Relaxed structures: amorphous SiO2/HfO2 with an oxide layer of 50% Bi and 50% Na

Each slab has the added oxide between SiO2 below and HfO2 above. Learned potentials melted, quenched and relaxed it. DFT then relaxed only its middle, for up to 12 steps.

A slab (Bi4Hf24Na4O104Si24), relaxed in r2SCAN:
160
Lattice="10.5 0 0 0 10.5 0 0 0 29" pbc="T T F"
O 7.008 1.477 5.344
O 7.602 4.289 5.377
O 7.91 9.407 5.429
O 3.692 1.853 5.544
O 3.615 4.779 5.644
O 8.846 6.849 5.602
O 2.352 7.379 5.72
O 5.194 10.15 5.748
O 0.074 8.82 5.952
O 2.514 9.981 6.046
Si 6.789 10.482 5.988
Si 7.038 2.917 6.114
Si 7.943 5.652 6.249
Si 9.007 8.393 6.155
Si 3.836 0.393 6.298
Si 3.943 3.288 6.298
Si 1.629 8.667 6.44
Si 2.973 6.073 6.467
O 6.534 6.389 6.561
O 5.534 3.272 6.654
O 1.665 5.462 7.218
O 8.116 2.613 7.28
O 2.869 3.189 7.528
O 4.109 6.675 7.473
O 8.678 5.124 7.613
O 6.96 10.434 7.609
O 0.127 3.354 7.832
O 8.649 8.45 7.753
O 3.984 0.674 7.903
Si 5.672 6.67 7.893
Si 1.584 4.051 7.996
Si 9.042 3.619 8.127
O 1.655 8.47 8.066
Si 7.398 9.168 8.529
O 6.181 8.06 8.588
O 5.913 5.393 8.861
Si 3.737 0.802 9.482
O 1.357 4.256 9.628
Si 1.778 8.963 9.602
O 9.102 3.619 9.739
O 8.117 9.56 9.91
O 0.384 9.814 9.938
O 3.108 9.829 9.9
O 2.714 1.884 10.023
O 5.191 1.151 10.134
Si 0.111 3.563 10.472
Si 5.651 5.211 10.509
O 1.83 7.695 10.622
Si 9.529 9.345 10.696
O 6.204 3.674 10.814
Na 8.67 5.827 10.9
O 4.175 5.364 11.129
O 9.82 7.783 11.114
O 0.33 2.145 11.155
Si 5.67 2.176 11.322
O 6.558 6.409 11.257
O 10.294 4.606 11.678
O 6.958 1.323 11.895
Si 0.812 7.627 11.889
Bi 2.155 1.671 12.11
O 9.151 10.186 12.067
O 6.722 9.08 12.211
O 4.517 2.429 12.419
Si 7.544 10.453 12.489
Si 6.772 7.44 12.597
O 2.106 3.881 12.826
O 0.925 8.925 12.808
O 1.033 6.374 12.861
Si 0.71 4.782 13.013
Bi 4.151 4.772 13.219
O 8.11 7.059 13.323
O 5.404 7.228 13.496
O 7.875 0.269 14.057
O 0.905 0.871 14.121
Hf 10.329 9.871 14.179
O 10.426 4.299 14.297
O 2.963 5.758 14.668
Si 5.275 7.791 15.069
O 3.815 8.428 15.264
O 6.402 8.949 15.272
Bi 8.912 3.352 15.494
Na 8.27 6.92 15.583
Si 7.407 10.181 15.557
O 0.882 8.861 15.657
Na 2.71 10.451 15.685
Na 1.715 3.864 15.828
O 8.893 9.483 15.825
Hf 2.25 7.176 15.878
O 5.753 6.53 15.981
O 0.765 5.951 16.23
O 10.368 2.203 16.27
O 6.746 0.859 16.409
O 6.328 3.783 17.133
O 9.056 4.557 17.229
O 3.924 0.731 17.4
O 3.512 6.677 17.398
Hf 10.318 9.117 17.52
O 3.855 3.748 17.592
Hf 5.178 5.428 17.601
Hf 5.373 2.059 17.712
O 9.201 7.377 17.653
O 9.28 0.35 17.855
O 1.321 0.021 18.042
O 1.012 3.787 18.049
Hf 0.164 5.723 18.086
O 1.285 7.751 18.131
Hf 0.241 1.824 18.228
O 6.716 6.033 18.761
O 6.931 9.097 19.018
O 6.772 1.734 19.057
Bi 7.869 3.977 19.073
Hf 3.033 0.417 19.164
Hf 8.002 0.223 19.343
Hf 2.686 3.817 19.275
Hf 2.891 7.209 19.273
Hf 8.029 7.474 19.297
O 1.766 1.996 19.578
O 4.269 2.095 19.642
O 4.212 5.549 19.626
O 1.639 5.621 19.559
O 9.41 2.105 19.714
O 9.319 5.668 19.726
O 9.498 9.047 19.712
O 3.743 9.056 19.655
O 3.014 0.34 21.383
O 8.264 0.323 21.382
O 3.015 3.834 21.376
O 8.264 3.824 21.377
O 3.014 7.343 21.38
O 8.264 7.327 21.38
O 0.293 0.334 21.578
O 5.543 0.331 21.576
O 0.293 3.831 21.578
O 5.543 3.831 21.572
O 0.291 7.336 21.58
O 5.543 7.335 21.574
Hf 4.428 2.082 21.861
Hf 9.679 2.081 21.864
Hf 4.431 5.583 21.858
Hf 9.681 5.58 21.863
Hf 4.427 9.084 21.865
Hf 9.677 9.083 21.867
Hf 1.764 0.336 22.97
Hf 7.013 0.326 22.967
Hf 1.769 3.834 22.965
Hf 7.016 3.826 22.962
Hf 1.766 7.337 22.966
Hf 7.014 7.327 22.965
O 3.062 2.089 23.338
O 8.308 2.075 23.335
O 3.064 5.586 23.33
O 8.313 5.571 23.335
O 3.059 9.088 23.34
O 8.308 9.072 23.341
O 0.618 2.086 23.394
O 5.867 2.08 23.389
O 0.624 5.586 23.389
O 5.871 5.58 23.386
O 0.617 9.088 23.396
O 5.866 9.079 23.393

A slab (Bi4Hf24Na4O104Si24), relaxed in r2SCAN:
160
Lattice="10.5 0 0 0 10.5 0 0 0 29" pbc="T T F"
O 0.666 5.363 5.247
O 9.705 2.914 5.329
O 2.442 7.147 5.617
O 4.953 0.424 5.688
O 10.183 0.298 5.756
O 7.594 1.298 5.767
O 0.193 8.203 5.853
O 2.316 9.972 5.854
Si 9.18 1.547 6.106
Si 10.303 4.247 6.063
O 4.221 5.457 6.095
Si 0.956 6.766 6.07
O 5.508 2.968 6.223
O 4.506 8.368 6.316
Si 0.749 9.684 6.319
Si 6.073 1.426 6.37
O 6.653 5.391 6.361
Si 3.874 9.891 6.39
O 9.153 5.271 6.521
Si 3.725 6.947 6.553
Si 5.353 4.503 6.74
O 0.578 3.699 7.384
Si 7.882 5.614 7.366
O 9.308 1.839 7.704
O 0.909 6.389 7.67
O 6.154 0.969 7.935
O 7.91 7.113 8.017
O 0.769 9.697 7.952
O 3.804 10.355 7.955
O 3.369 6.848 8.149
O 5.13 4.514 8.361
Si 10.492 2.656 8.479
O 7.689 4.542 8.587
Si 4.909 0.551 8.904
O 1.204 1.643 8.857
Si 2.011 6.292 8.855
Si 0.804 0.1 9.29
Si 6.303 4.83 9.443
Na 7.756 2.096 9.451
O 2.245 4.83 9.54
O 4.436 1.962 9.567
Si 7.818 7.166 9.676
O 9.76 0.104 9.825
O 9.835 3.179 9.867
O 6.389 6.357 9.967
O 1.499 7.247 10.059
O 5.301 10.05 10.078
O 7.965 8.661 10.182
O 8.957 6.299 10.416
O 1.871 10.128 10.377
O 6.255 3.681 10.572
Si 8.594 10.013 10.82
Si 4.952 2.711 10.915
O 7.378 0.524 10.973
Si 2.465 4.462 11.126
O 3.843 3.724 11.426
Si 10.207 3.229 11.483
Si 5.646 0.037 11.642
O 1.287 3.48 11.602
Si 1.555 7.101 11.688
Si 2.396 9.963 11.923
O 5.492 1.687 11.991
O 2.509 5.821 11.984
Si 9.181 6.076 12.043
O 9.347 4.417 12.137
O 3.903 10.381 12.125
O 9.828 1.859 12.22
O 9.423 9.766 12.216
O 0.118 6.786 12.329
O 2.189 8.407 12.335
O 6.23 9.633 12.833
O 1.345 0.31 12.853
Si 10.232 0.474 13.014
O 8.034 6.509 13.01
Na 7.303 4.23 13.361
Na 8.075 8.693 13.829
O 9.766 0.459 14.529
Bi 5.426 0.145 14.729
O 7.175 2.138 14.739
O 4.046 2.76 15.101
O 6.36 4.753 15.32
Bi 2.118 1.873 15.598
O 10.406 3.06 15.561
O 6.89 9.535 15.706
Hf 8.878 1.912 15.772
Bi 6.399 6.722 15.926
O 3.414 10.45 15.872
Hf 5.74 2.983 15.961
O 5.791 1.182 17.093
O 8.034 6.358 17.186
O 8.204 3.144 17.333
O 8.839 0.72 17.402
O 2.126 3.211 17.377
Bi 10.28 4.78 17.404
O 4.875 6.22 17.417
O 1.414 0.724 17.503
O 1.733 5.848 17.587
O 1.501 8.673 17.664
O 5.066 8.949 17.703
O 5.04 3.563 17.77
O 8.659 8.824 17.78
Hf 3.197 9.869 17.786
Hf 6.911 9.954 17.772
Na 6.877 4.744 18.136
Hf 3.404 4.815 18.085
Hf 10.356 9.931 18.146
O 3.503 0.969 18.997
Hf 1.637 2.106 19.104
Hf 8.569 2.125 19.121
O 10.163 6.239 19.093
Hf 8.402 7.293 19.131
Hf 5.28 2.09 19.16
O 10.408 3.435 19.223
Hf 1.534 7.256 19.161
Hf 5.084 7.419 19.196
O 6.94 0.864 19.288
O 10.346 0.921 19.498
O 3.361 6.19 19.527
O 6.717 6.309 19.528
O 3.263 8.706 19.584
O 6.8 8.783 19.561
O 6.899 3.315 19.709
O 3.256 3.466 19.657
O 10.408 8.674 19.689
O 1.58 2.311 21.287
O 5.083 2.308 21.282
O 8.582 2.312 21.281
O 1.589 7.561 21.268
O 5.083 7.56 21.279
O 8.582 7.562 21.272
O 1.588 4.836 21.471
O 5.086 4.836 21.472
O 8.586 4.839 21.47
O 1.587 10.091 21.465
O 5.088 10.087 21.478
O 8.584 10.089 21.473
Hf 3.337 3.72 21.765
Hf 6.836 3.722 21.761
Hf 10.335 3.724 21.766
Hf 3.335 8.973 21.757
Hf 6.836 8.974 21.763
Hf 10.336 8.977 21.751
Hf 1.585 1.056 22.867
Hf 5.087 1.059 22.867
Hf 8.586 1.061 22.865
Hf 1.589 6.313 22.855
Hf 5.087 6.307 22.862
Hf 8.587 6.312 22.858
O 3.335 2.353 23.241
O 6.833 2.353 23.236
O 10.329 2.357 23.243
O 3.33 7.605 23.232
O 6.839 7.602 23.235
O 10.337 7.607 23.222
O 3.338 5.162 23.287
O 6.837 5.161 23.285
O 10.338 5.167 23.285
O 3.332 10.41 23.286
O 6.838 10.411 23.293
O 10.338 10.412 23.283

A slab (Bi4Hf24Na4O104Si24), relaxed in r2SCAN:
160
Lattice="10.5 0 0 0 10.5 0 0 0 29" pbc="T T F"
O 6.724 8.22 5.135
O 9.567 7.525 5.157
O 1.742 6.793 5.613
O 4.538 7.1 5.656
Si 8.147 7.855 5.925
Si 0.199 6.823 6.135
Si 5.357 8.448 6.074
O 7.968 3.675 6.305
O 10.166 5.298 6.385
Si 3.17 6.574 6.385
O 4.016 9.436 6.416
O 6.979 1.038 6.598
O 5.403 3.307 6.585
O 3.407 5.007 6.636
O 8.493 9.266 6.707
O 7.877 6.436 6.769
Si 6.842 2.643 6.933
Si 8.683 5.002 6.991
O 6.141 8.973 7.431
Si 7.304 10.127 7.418
O 0.11 7.643 7.537
Si 4.506 4.257 7.552
O 3.148 7.397 7.789
Si 3.329 9.028 7.864
O 1.824 9.548 8.114
O 6.963 2.756 8.543
O 5.345 5.358 8.465
O 3.683 3.305 8.563
O 8.854 4.557 8.564
Si 0.592 8.653 8.701
O 7.638 0.006 8.945
O 9.391 1.949 9.191
O 4.172 9.455 9.18
O 10.077 9.801 9.184
Si 8.313 3.223 9.331
Si 9.028 0.42 9.661
O 5.606 7.473 9.835
O 1.136 7.595 9.78
Na 2.245 0.799 9.938
Si 4.051 3.132 10.149
Si 5.169 5.871 10.077
Si 4.954 8.772 10.448
O 4.88 1.777 10.468
O 3.466 6.251 10.455
O 4.892 4.323 10.715
O 2.645 2.992 10.925
O 7.88 3.516 10.852
Si 1.934 6.657 10.865
O 1.15 5.186 11.062
O 5.898 9.955 11.087
O 6.493 5.844 11.25
O 9.132 0.408 11.283
O 0.368 2.37 11.485
Si 5.009 0.711 11.681
Si 1.365 3.671 11.663
O 3.996 8.462 11.726
O 1.161 10.2 11.748
Si 7.279 4.6 11.938
O 3.476 0.276 11.989
Si 0.03 0.86 12.095
O 1.814 7.668 12.14
Si 2.538 9.225 12.289
O 8.609 5.147 12.708
Na 4.624 6.118 12.936
O 5.784 1.072 13.078
O 6.34 3.933 13.116
O 1.501 3.853 13.264
Na 8.08 10.353 13.491
O 10.133 0.946 13.628
O 2.671 9.297 13.915
Na 5.22 9.491 13.967
O 0.046 5.981 14.145
Si 8.934 5.729 14.182
Si 1.365 5.037 14.407
O 8.15 7.129 14.416
O 2.795 5.793 14.453
Bi 5.952 2.552 14.653
O 5.526 7.447 14.723
Bi 2.491 0.59 15.119
O 7.714 1.587 15.288
O 8.404 4.659 15.323
Bi 9.727 2.366 15.43
Si 6.981 7.653 15.448
O 7.264 9.273 15.602
Bi 3.388 7.599 15.681
O 0.942 4.257 15.754
O 4.206 10.079 15.919
O 0.798 10.238 15.876
O 7.168 6.861 16.86
O 9.486 1.07 17.34
O 5.965 4.182 17.324
O 4.724 6.832 17.302
Hf 7.629 10.441 17.263
O 9.494 3.611 17.417
O 5.921 1.189 17.468
Hf 7.916 5.005 17.455
O 2.326 6.171 17.48
O 9.701 6.153 17.514
O 2.491 0.934 17.604
O 2.607 3.652 17.552
O 2.501 8.929 17.591
Hf 0.786 4.782 17.752
Hf 4.133 4.892 17.886
Hf 0.656 10.093 17.869
O 9.134 9.122 17.995
Hf 4.275 10.156 17.977
O 6.26 9.238 18.158
Hf 5.832 7.445 18.892
Hf 9.575 7.43 19.037
Hf 2.522 2.297 19.074
Hf 9.434 2.297 19.06
Hf 6.069 2.42 19.06
O 7.746 3.577 19.128
Hf 2.48 7.505 19.06
O 0.731 3.382 19.245
O 4.321 3.434 19.322
O 0.744 8.588 19.274
O 7.748 0.966 19.399
O 7.674 6.397 19.352
O 4.201 8.631 19.385
O 0.643 0.882 19.48
O 4.232 0.941 19.543
O 0.746 6.096 19.525
O 4.205 6.057 19.553
O 2.461 2.047 21.169
O 5.973 2.048 21.166
O 9.466 2.054 21.166
O 2.47 7.296 21.161
O 5.965 7.299 21.163
O 9.465 7.302 21.161
O 2.467 4.767 21.357
O 5.966 4.769 21.353
O 9.466 4.774 21.361
O 2.464 10.019 21.358
O 5.966 10.021 21.363
O 9.465 10.024 21.357
Hf 0.715 0.639 21.65
Hf 4.215 0.634 21.649
Hf 0.717 5.886 21.644
Hf 4.216 5.885 21.644
Hf 7.715 5.888 21.643
Hf 7.716 0.64 21.651
Hf 5.967 3.302 22.748
Hf 2.465 8.547 22.747
Hf 5.965 8.548 22.75
Hf 9.464 8.552 22.745
Hf 2.465 3.3 22.752
Hf 9.466 3.301 22.752
O 0.713 2.006 23.127
O 4.218 2.005 23.118
O 7.72 2.007 23.126
O 0.718 7.255 23.115
O 4.216 7.253 23.119
O 7.715 7.256 23.118
O 0.717 4.449 23.175
O 4.217 4.447 23.174
O 7.713 4.45 23.173
O 0.714 9.697 23.174
O 4.212 9.695 23.177
O 7.716 9.697 23.176

A slab (Bi4Hf24Na4O104Si24), relaxed in r2SCAN:
160
Lattice="10.5 0 0 0 10.5 0 0 0 29" pbc="T T F"
O 8.241 4.316 5.199
O 5.349 4.508 5.332
O 0.232 5.026 5.318
O 10.277 2.437 5.721
O 2.716 5.594 5.732
O 0.695 7.567 5.789
Si 9.689 3.949 5.905
Si 6.854 4.629 6.014
O 0.072 10.287 5.967
Si 1.188 6.043 6.136
O 2.595 9.152 6.148
O 8.18 1.117 6.161
Si 3.985 4.705 6.257
O 5.634 1.477 6.381
Si 9.772 1.103 6.519
O 3.477 3.138 6.496
O 6.851 6.189 6.524
Si 0.996 9.025 6.455
O 5.046 8.304 6.96
Si 7.044 1.832 7.076
Si 4.295 1.884 7.193
O 6.988 3.467 7.165
Si 3.743 9.258 7.297
O 3.729 0.395 7.51
O 9.613 4.097 7.532
O 4.532 5.652 7.508
Si 5.669 6.847 7.463
O 0.929 5.877 7.747
O 0.747 9.041 8.066
O 9.845 1.242 8.17
O 7.288 1.22 8.572
O 4.702 2.615 8.578
Si 10.188 5.199 8.57
O 3.22 8.6 8.69
O 8.946 6.193 8.855
O 6.398 7.083 8.888
Si 8.738 1.052 9.323
Si 1.676 8.489 9.301
Na 2.923 5.602 9.738
Si 7.665 6.622 9.787
O 0.108 4.42 9.911
O 1.298 7.087 9.892
O 8.644 10.159 10.102
Si 4.849 2.488 10.217
O 9.249 2.109 10.408
O 1.657 9.551 10.549
O 4.88 0.938 10.656
O 3.414 3.13 10.731
O 7.089 5.463 10.698
O 8.114 7.805 10.804
O 6.161 3.167 10.877
Si 10 3.382 11.018
Si 8.08 9.332 11.361
O 4.125 9.168 11.621
Na 10.493 7.248 11.673
Si 7.094 4.246 11.776
O 0.864 3.048 11.851
O 8.784 4.017 11.873
Si 2.52 9.23 11.881
O 6.641 9.875 11.865
Si 5.12 10.408 11.878
Si 2.444 3.461 12.02
O 2.589 5.082 12.089
O 2.122 7.779 12.49
O 9.081 9.406 12.614
O 2.215 0.01 12.823
O 6.608 4.448 13.24
Si 2.812 6.399 13.157
O 4.699 0.605 13.32
O 2.974 2.59 13.303
O 4.297 6.511 13.631
Si 3.122 0.988 13.751
O 9.626 7.221 13.836
Si 9.314 8.781 14.135
O 1.646 5.997 14.236
Na 4.702 4.41 14.443
Bi 9.642 5.194 14.55
O 10.458 9.692 14.808
Na 6.319 6.703 15.049
O 7.895 8.817 14.987
O 2.673 0.743 15.263
O 8.187 5.427 15.947
O 2.899 8.272 16.009
Bi 7.054 10.44 15.971
Hf 1.924 6.417 16.183
Hf 1.466 9.69 16.184
O 3.517 5.237 16.297
O 0.243 5.227 16.411
O 5.41 9.559 16.731
O 0.437 7.95 16.804
Bi 4.156 1.71 17.826
Hf 9.108 5.23 17.806
O 8.045 10.055 17.843
O 0.314 10.282 17.81
O 5.346 3.539 17.905
O 7.959 3.495 17.934
O 5.325 6.747 17.881
Hf 4.166 8.462 17.904
O 2.85 10.121 17.895
O 2.741 3.339 18.017
O 8.065 7.065 17.991
O 2.745 6.848 18.121
Bi 9.494 1.855 18.244
Hf 4.078 5.092 18.232
Hf 9.609 8.447 18.314
O 10.454 3.797 18.707
O 10.369 6.504 18.892
O 5.77 1.402 19.274
O 5.636 8.774 19.41
Hf 6.721 3.466 19.483
Hf 6.728 6.866 19.492
Hf 1.644 10.352 19.539
Hf 1.616 3.243 19.622
Hf 6.93 10.285 19.612
Hf 1.573 7.017 19.707
O 0.476 1.511 19.775
O 5.538 5.149 19.829
O 0.418 8.74 19.846
O 8.076 5.161 19.912
O 2.996 1.558 19.953
O 8.2 1.6 19.984
O 2.658 5.104 19.996
O 2.978 8.604 20
O 8.205 8.621 20.056
O 1.783 3.364 21.686
O 7.033 3.357 21.687
O 1.782 6.859 21.686
O 7.032 6.861 21.686
O 1.781 10.358 21.685
O 7.031 10.36 21.687
O 4.311 3.359 21.884
O 9.563 3.359 21.882
O 4.311 6.861 21.881
O 9.561 6.855 21.883
O 4.312 10.36 21.883
O 9.559 10.357 21.883
Hf 3.2 1.608 22.167
Hf 8.448 1.609 22.169
Hf 3.197 5.11 22.169
Hf 8.448 5.106 22.169
Hf 3.197 8.61 22.168
Hf 8.447 8.606 22.168
Hf 0.535 3.358 23.273
Hf 5.785 3.358 23.273
Hf 0.535 6.856 23.273
Hf 5.783 6.859 23.271
Hf 0.534 10.357 23.27
Hf 5.785 10.359 23.274
O 1.831 1.61 23.638
O 7.082 1.612 23.644
O 1.831 5.112 23.645
O 7.079 5.11 23.641
O 1.832 8.608 23.643
O 7.083 8.609 23.645
O 4.639 1.608 23.698
O 9.89 1.609 23.695
O 4.638 5.11 23.696
O 9.888 5.107 23.699
O 4.64 8.611 23.695
O 9.891 8.607 23.693

A slab (Bi4Hf24Na4O104Si24), relaxed in r2SCAN:
160
Lattice="10.5 0 0 0 10.5 0 0 0 29" pbc="T T F"
O 6.974 1.133 5.268
O 4.211 0.313 5.448
O 1.548 0.157 5.492
O 9.504 0.503 5.458
O 8.792 3.213 5.457
Si 8.408 1.641 5.856
O 10.424 8.464 5.986
Si 5.689 0.572 6.118
O 9.564 5.928 6.106
Si 2.854 0.858 6.164
O 3.076 2.492 6.239
Si 0.152 10.073 6.151
Si 8.686 4.574 6.403
O 7.142 5.053 6.384
O 6.045 9.573 6.613
Si 9.586 7.378 6.883
O 4.683 4.481 7.001
O 8.088 7.968 6.982
O 5.433 1.809 7.155
Si 4.251 2.934 7.301
Si 5.97 5.375 7.448
O 8.391 1.663 7.491
O 5.741 6.997 7.527
Si 6.633 8.383 7.525
O 2.651 0.529 7.774
O 0.504 2.255 7.829
O 0.215 10.229 7.787
O 9.149 4.119 7.897
Si 9.465 2.589 8.293
Si 1.196 0.878 8.408
O 10.138 7.206 8.416
O 3.826 2.789 8.84
O 6.43 4.784 8.884
O 6.766 9.087 8.967
Bi 6.507 0.47 9.751
O 9.255 2.374 9.877
O 1.29 0.858 9.964
Si 9.95 6.892 9.981
O 2.072 3.982 10.236
Si 3.486 3.27 10.328
Si 5.728 5.454 10.291
O 5.257 7.031 10.252
O 8.72 5.907 10.362
O 0.784 6.228 10.581
O 4.534 4.459 10.698
Na 3.003 10.377 10.707
O 9.758 8.294 10.787
O 5.177 9.724 10.803
O 8.165 0.025 10.852
Si 5.686 8.25 11.284
O 3.693 2.091 11.438
Si 9.453 2.806 11.43
Si 1.327 4.875 11.367
Si 8.598 9.138 11.534
O 6.547 5.515 11.682
O 7.266 8.224 11.681
O 8.128 3.668 11.779
O 0.101 3.88 11.751
Si 8.143 5.292 11.771
O 9.51 1.639 12.527
O 2.152 5.403 12.587
Na 1.174 7.433 12.734
O 4.907 8.085 12.713
O 8.848 5.993 13.036
O 9.256 9.525 12.988
O 3.719 10.484 12.991
Si 3.668 1.657 13.068
Na 4.308 4.778 13.091
O 2.131 1.83 13.575
Si 9.26 0.533 13.661
Si 4.283 9.169 13.772
O 4.688 2.514 13.902
O 3.022 8.232 14.339
O 0.074 0.6 14.624
O 7.955 0.655 14.594
O 7.067 4.289 14.778
Si 1.301 1.655 14.935
Bi 8.978 5.036 14.929
O 5.254 9.744 14.905
O 3.3 5.356 15.065
O 0.893 3.159 15.405
Si 3.239 6.972 15.425
Bi 7.172 9.42 15.615
O 8.493 6.714 16.034
Bi 5.661 3.626 16.073
O 1.742 6.934 16.141
Na 0.853 9.309 16.09
O 1.954 0.921 16.233
O 4.622 7.247 16.168
Hf 1.88 4.632 16.354
O 7.19 10.497 17.449
O 0.312 5.279 17.542
O 2.609 3.217 17.628
O 6.178 5.266 17.582
O 6.931 2.819 17.689
O 10.079 0.294 17.826
O 10.046 2.79 17.947
O 3.118 5.611 17.886
O 6.669 7.953 17.948
O 10.204 8.014 17.924
Hf 1.244 1.647 18.025
Hf 8.42 6.925 17.998
O 3.118 8.19 18.108
Hf 4.876 6.844 18.166
Hf 8.412 1.523 18.268
Hf 1.474 6.923 18.351
O 4.956 0.094 19.187
O 8.462 5.33 19.159
O 1.663 0.156 19.258
Hf 6.521 4.1 19.34
Hf 6.627 9.52 19.349
Hf 10.225 4.232 19.388
Hf 10.12 9.466 19.421
Hf 3.198 4.203 19.454
Hf 3.344 9.563 19.514
O 4.884 5.447 19.702
O 8.341 0.18 19.757
O 1.386 2.844 19.849
O 4.86 2.954 19.82
O 1.395 5.447 19.788
O 8.467 8.148 19.802
O 8.337 2.884 19.884
O 4.976 8.134 19.893
O 1.295 8.207 19.941
O 6.65 4.049 21.536
O 3.139 4.051 21.534
O 10.147 4.051 21.537
O 3.142 9.298 21.529
O 6.651 9.299 21.53
O 10.145 9.299 21.53
O 3.141 1.522 21.728
O 6.647 1.521 21.726
O 10.143 1.522 21.731
O 3.145 6.771 21.729
O 6.643 6.769 21.725
O 10.142 6.77 21.729
Hf 1.392 2.638 22.02
Hf 4.894 2.635 22.013
Hf 8.395 2.639 22.018
Hf 1.393 7.885 22.011
Hf 4.895 7.886 22.014
Hf 8.394 7.887 22.012
Hf 3.142 0.046 23.115
Hf 10.143 0.047 23.117
Hf 6.646 0.05 23.116
Hf 3.142 5.299 23.12
Hf 6.643 5.301 23.119
Hf 10.143 5.3 23.122
O 1.392 1.193 23.546
O 4.894 1.194 23.538
O 8.393 1.196 23.545
O 1.395 4.003 23.496
O 4.89 4.004 23.484
O 8.398 4.005 23.495
O 1.392 6.447 23.543
O 4.895 6.447 23.546
O 8.39 6.448 23.543
O 1.396 9.25 23.485
O 4.895 9.254 23.484
O 8.397 9.253 23.487

A slab (Bi4Hf24Na4O104Si24), relaxed in r2SCAN:
160
Lattice="10.5 0 0 0 10.5 0 0 0 29" pbc="T T F"
O 3.003 5.303 5.257
O 2.218 7.992 5.29
O 0.328 6.162 5.49
O 0.389 10.054 5.527
O 3.007 0.001 5.82
O 3.948 2.685 5.811
Si 1.937 6.441 5.795
O 8.006 0.011 5.948
O 5.602 4.932 6.037
O 9.13 8.247 6.016
Si 4.059 4.326 6.103
Si 1.809 9.397 6.052
O 8.254 5.712 6.255
Si 9.46 9.825 6.311
Si 9.542 6.713 6.368
Si 3.913 1.186 6.529
O 5.473 0.71 6.685
Si 6.841 5.403 7.034
Si 6.946 0.243 7.191
O 2.064 6.485 7.42
O 3.537 4.511 7.584
O 1.465 8.93 7.615
O 9.767 10.467 7.801
O 6.519 6.773 7.858
O 10.076 6.903 7.895
O 3.166 1.264 7.975
O 7.665 1.368 8.143
O 7.048 4.171 8.09
O 6.835 9.361 8.061
Si 1.074 7.456 8.255
Si 9.141 1.09 8.817
Si 6.793 7.977 8.917
O 10.055 2.446 9.053
Si 3.497 4.134 9.13
O 4.911 3.329 9.312
Si 3.03 0.542 9.414
O 2.113 3.347 9.426
Si 6.492 3.458 9.399
O 3.569 9.515 9.472
O 1.182 7.282 9.837
O 8.082 7.66 9.826
O 1.519 0.513 10.024
Si 0.581 3.286 10.007
O 5.588 8.062 9.971
O 3.62 5.423 10.072
O 8.876 0.401 10.246
O 0.082 4.81 10.168
O 3.939 1.371 10.473
O 7.27 3.152 10.667
Si 4.355 8.759 10.689
Si 0.536 6.199 10.897
O 0.678 2.505 11.441
Si 8.268 7.442 11.476
O 3.515 7.641 11.461
Si 1.179 0.961 11.564
Si 3.367 6.028 11.563
O 9.811 6.869 11.65
Si 8.921 10.478 11.806
O 1.761 5.837 11.914
O 4.7 9.851 11.863
Si 4.085 0.881 12.015
O 8.368 8.995 12.043
O 0.031 0.042 12.235
O 7.211 6.589 12.237
O 2.495 0.776 12.498
Na 6.232 3.673 12.651
O 4.261 5.368 12.702
O 8.204 0.977 12.834
O 4.933 1.722 13.023
Na 6.039 6.507 14.083
Bi 6.639 0.513 14.251
Na 9.868 0.916 14.47
Bi 3.064 5.488 14.707
O 6.768 2.579 14.773
O 3.919 7.423 14.835
Bi 3.208 9.355 14.83
O 0.897 2.323 15.451
O 4.759 4.872 15.749
O 8.129 10.068 15.667
Na 3.148 2.268 15.849
O 4.645 10.412 15.964
Si 7.459 3.218 16.08
O 7.991 4.758 16.06
O 1.504 6.133 16.213
Bi 0.065 7.74 16.161
O 8.826 2.317 16.257
O 1.701 9.265 16.339
Si 10.4 2.575 16.633
O 6.405 3.196 17.357
O 8.191 7.518 17.424
O 10.403 3.992 17.491
Hf 8.017 9.598 17.584
O 3.026 3.754 17.698
Hf 4.881 4.787 17.747
O 10.138 9.291 17.825
O 3.099 1.168 17.899
O 0.136 1.481 17.866
Hf 8.525 5.434 17.889
Hf 4.886 0.001 18.003
O 6.831 0.769 18.021
O 10.372 6.531 18.024
O 3.395 6.231 18.102
Hf 1.587 5.182 18.175
O 6.07 8.849 18.17
O 6.552 5.779 18.315
Hf 1.525 10.304 18.318
O 3.411 9.237 18.5
O 8.421 3.713 19.141
Hf 6.777 2.333 19.358
Hf 3.148 2.523 19.442
O 4.961 3.575 19.446
Hf 6.781 7.474 19.458
Hf 10.123 2.583 19.556
Hf 3.115 7.594 19.563
Hf 9.998 7.935 19.553
O 1.396 3.675 19.654
O 1.315 8.855 19.701
O 8.303 8.973 19.669
O 4.945 1.072 19.857
O 1.516 6.327 19.932
O 8.553 6.377 19.934
O 1.476 1.099 19.979
O 8.525 1.339 20.014
O 4.945 6.847 20.064
O 3.214 2.347 21.63
O 6.711 2.348 21.626
O 10.212 2.349 21.627
O 3.214 7.595 21.613
O 6.717 7.598 21.612
O 10.22 7.595 21.611
O 3.217 5.065 21.813
O 6.715 5.068 21.805
O 10.216 5.067 21.811
O 3.215 10.32 21.817
O 6.714 10.322 21.821
O 10.217 10.321 21.815
Hf 1.466 0.936 22.109
Hf 4.965 0.937 22.113
Hf 8.466 0.937 22.11
Hf 1.467 6.182 22.093
Hf 4.966 6.184 22.092
Hf 8.466 6.186 22.091
Hf 3.216 3.6 23.211
Hf 6.715 3.603 23.206
Hf 10.214 3.601 23.209
Hf 3.215 8.844 23.201
Hf 6.716 8.846 23.203
Hf 10.217 8.844 23.198
O 1.461 2.302 23.584
O 4.967 2.305 23.587
O 8.463 2.307 23.582
O 1.466 4.745 23.627
O 4.967 4.749 23.627
O 8.463 4.751 23.625
O 1.465 7.546 23.569
O 4.969 7.552 23.564
O 8.468 7.553 23.564
O 1.465 9.989 23.631
O 4.962 9.992 23.636
O 8.469 9.993 23.631
